Relaxed surfaces of IrSn (P-62m)

Miller indices refer to the conventional cell with roughly a = 5.6 Å, c = 4.3 Å. A slab's termination, or an adsorbate's site, needn't be the most stable one. Unless it was free, the lattice is the bulk crystal's, which may come from another functional.

A (0001) slab (12 Ir and 12 Sn atoms), relaxed in r2SCAN:
24
Lattice="5.6511 0 0 -2.8256 4.894 0 0 0 31.5653" pbc="T T F"
Sn 2.826 1.631 7.305
Sn 0 0 9.195
Ir 1.245 2.291 9.35
Ir -1.464 2.67 9.35
Ir 0.219 4.827 9.35
Sn 2.826 1.631 11.408
Sn 0 3.263 11.544
Sn 0 0 13.618
Ir 3.073 0.023 13.621
Ir 1.309 2.222 13.621
Ir 4.095 2.649 13.621
Sn 0 3.263 15.747
Sn 2.826 1.631 15.818
Sn 0 0 17.947
Ir 1.269 2.245 17.945
Ir -1.516 2.673 17.945
Ir 0.247 4.871 17.945
Sn 2.826 1.631 20.021
Sn 0 3.263 20.158
Ir 3.044 0.067 22.216
Ir 1.362 2.224 22.216
Ir 4.071 2.603 22.216
Sn 0 0 22.371
Sn 0 3.263 24.26

A (0001) slab (12 Ir and 12 Sn atoms), relaxed in r2SCAN with the first 12 atoms held:
24
Lattice="5.6511 0 0 -2.8256 4.894 0 0 0 29.4096" pbc="T T F"
Sn 2.826 1.631 11.471
Sn 0 3.263 11.471
Sn 0 0 13.627
Ir 3.071 0 13.627
Ir 1.29 2.235 13.627
Ir -1.535 2.659 13.627
Sn 2.826 1.631 15.783
Sn 0 3.263 15.783
Sn 0 0 17.938
Ir 3.071 0 17.938
Ir 1.29 2.235 17.938
Ir -1.535 2.659 17.938
Sn 2.826 1.631 7.131
Sn 0 3.263 7.131
Sn 0 0 9.268
Ir 3.075 0 9.319
Ir 1.288 2.231 9.319
Ir -1.537 2.663 9.319
Sn 2.826 1.631 20.113
Sn 0 3.263 20.113
Ir 3.017 0 22.153
Ir 1.317 2.281 22.153
Ir -1.509 2.613 22.153
Sn 0 0 22.419

A (10-12) slab (36 Ir and 36 Sn atoms), relaxed in r2SCAN with the first 28 atoms held:
72
Lattice="5.6511 0 0 0 21.391 0 0 0 26.1566" pbc="T T F"
Sn 0 1.738 11.106
Ir 3.071 1.738 11.106
Sn 0 12.433 11.106
Ir 3.071 12.433 11.106
Sn 0 5.593 11.763
Sn 0 16.288 11.763
Ir 1.29 10.388 12.006
Ir 1.29 21.084 12.006
Ir 4.116 10 12.177
Ir 4.116 20.695 12.177
Sn 2.826 4.1 12.421
Sn 2.826 14.795 12.421
Ir 0.245 7.955 13.078
Sn 2.826 7.955 13.078
Ir 0.245 18.65 13.078
Sn 2.826 18.65 13.078
Sn 2.826 1.114 13.736
Sn 2.826 11.809 13.736
Ir 4.116 5.909 13.979
Ir 4.116 16.605 13.979
Ir 1.29 5.521 14.15
Ir 1.29 16.217 14.15
Sn 0 10.316 14.393
Sn 0 21.012 14.393
Sn 0 3.476 15.051
Ir 3.071 3.476 15.051
Sn 0 14.171 15.051
Ir 3.071 14.171 15.051
Sn 0.007 20.989 7.064
Ir 2.912 21.331 7.345
Sn 0.043 3.988 7.751
Sn 0.016 14.682 7.792
Ir 1.433 8.348 8.342
Ir 4.239 19.067 8.325
Ir 1.459 19.171 8.268
Sn 2.811 2.316 8.415
Ir 4.342 8.25 8.37
Sn 2.795 13.103 8.463
Sn 2.856 6.177 8.952
Sn 2.857 16.923 8.985
Ir 0.214 6.209 9.177
Ir 0.238 16.941 9.152
Sn 2.874 10.054 9.726
Sn 2.847 20.762 9.846
Ir 4.095 4.147 9.973
Ir 4.083 14.894 10.031
Ir 1.278 3.754 10.204
Ir 1.262 14.482 10.242
Sn 0.04 8.636 10.503
Sn 0.026 19.294 10.48
Sn 0.026 7.311 15.676
Sn 0.04 17.969 15.653
Ir 1.262 12.123 15.914
Ir 1.278 1.46 15.952
Ir 4.083 11.711 16.126
Ir 4.095 1.067 16.183
Sn 2.847 5.843 16.31
Sn 2.874 16.55 16.43
Ir 0.238 9.664 17.005
Ir 0.214 20.396 16.98
Sn 2.857 9.681 17.171
Sn 2.856 20.427 17.204
Sn 2.811 2.898 17.742
Sn 2.795 13.502 17.694
Ir 4.239 7.537 17.831
Ir 1.433 18.257 17.815
Ir 4.342 18.355 17.786
Ir 1.459 7.434 17.889
Sn 0.043 1.225 18.405
Sn 0.016 11.922 18.365
Ir 2.912 5.274 18.812
Sn 0.007 5.615 19.093

A (10-11) slab (30 Ir and 30 Sn atoms), relaxed in r2SCAN:
60
Lattice="5.6511 0 0 0 13.0444 0 0 0 30.4953" pbc="T T F"
Sn 0.022 0.015 7.262
Ir 2.958 0.256 7.449
Sn 2.809 2.85 7.628
Sn 5.63 9.499 7.573
Ir 1.427 11.417 8.741
Ir 4.113 11.243 8.885
Ir 4.373 4.58 8.959
Ir 1.299 4.502 9.06
Sn 0.009 6.811 9.664
Sn 2.822 0.302 9.992
Sn 2.836 9.41 10.225
Ir 0.232 9.369 10.32
Sn 5.634 2.748 10.428
Ir 3.022 2.875 10.493
Sn 2.837 5.611 10.843
Sn 5.647 12.012 10.93
Ir 4.094 7.75 11.795
Ir 1.272 1.162 11.962
Ir 1.265 7.416 12.1
Ir 4.122 0.861 12.237
Sn 2.81 3.055 13.128
Sn 5.642 9.594 13.058
Sn 5.637 5.7 13.544
Ir 3.05 5.702 13.557
Ir 0.226 12.212 13.655
Sn 2.804 12.225 13.681
Sn 2.814 8.367 14.125
Sn 5.631 1.808 14.26
Ir 1.246 4.03 15.087
Ir 4.112 10.539 15.114
Ir 4.072 3.697 15.409
Ir 1.287 10.233 15.382
Sn 2.805 5.919 16.235
Sn 5.64 12.405 16.37
Sn 5.629 8.546 16.814
Ir 3.051 8.559 16.84
Ir 0.225 2.025 16.938
Sn 2.811 2.027 16.951
Sn 5.636 4.673 17.367
Sn 2.816 11.178 17.437
Ir 1.297 6.866 18.258
Ir 4.091 0.312 18.395
Ir 4.098 6.565 18.533
Ir 1.269 13.022 18.7
Sn 2.822 8.759 19.565
Sn 0.012 2.116 19.653
Ir 0.196 4.852 20.002
Sn 2.809 4.98 20.067
Ir 3.057 11.402 20.176
Sn 0.01 11.361 20.27
Sn 5.647 7.425 20.503
Sn 2.835 0.916 20.832
Ir 4.124 3.226 21.435
Ir 1.547 3.147 21.536
Ir 1.288 9.529 21.61
Ir 4.253 9.354 21.755
Sn 5.635 4.878 22.868
Sn 2.805 11.273 22.922
Ir 0.132 7.471 23.047
Sn 2.847 7.713 23.234

A (20-21) slab (15 Ir and 15 Sn atoms), relaxed in r2SCAN with the first 8 atoms held:
30
Lattice="5.6511 0 0 2.8256 9.9147 0 0 0 23.5419" pbc="T T F"
Sn 5.651 7.235 9.997
Sn 2.826 6.429 11.416
Ir 4.116 8.812 11.586
Ir 3.071 3.749 11.771
Sn 5.651 3.749 11.771
Ir 6.941 8.602 11.955
Sn 2.826 1.069 12.126
Sn 5.651 0.264 13.544
Sn 5.663 9.006 7.049
Sn 2.856 6.191 7.528
Sn 5.691 3.622 7.617
Ir 5.847 6.365 7.578
Ir 4.406 1.221 7.682
Ir 1.305 1.154 7.792
Sn 2.85 2.722 9.206
Ir 4.153 5.031 9.467
Sn 2.825 9.819 9.632
Ir 5.87 9.905 9.663
Ir 6.948 4.854 9.796
Ir 1.296 2.645 13.746
Ir 3.046 7.508 13.879
Sn 5.652 7.595 13.91
Ir 4.152 2.468 14.074
Sn 2.849 4.777 14.336
Ir 6.955 6.344 15.751
Sn 5.688 3.877 15.925
Ir 4.406 6.28 15.859
Ir 5.845 1.133 15.964
Sn 2.855 1.308 16.014
Sn 2.835 8.407 16.493
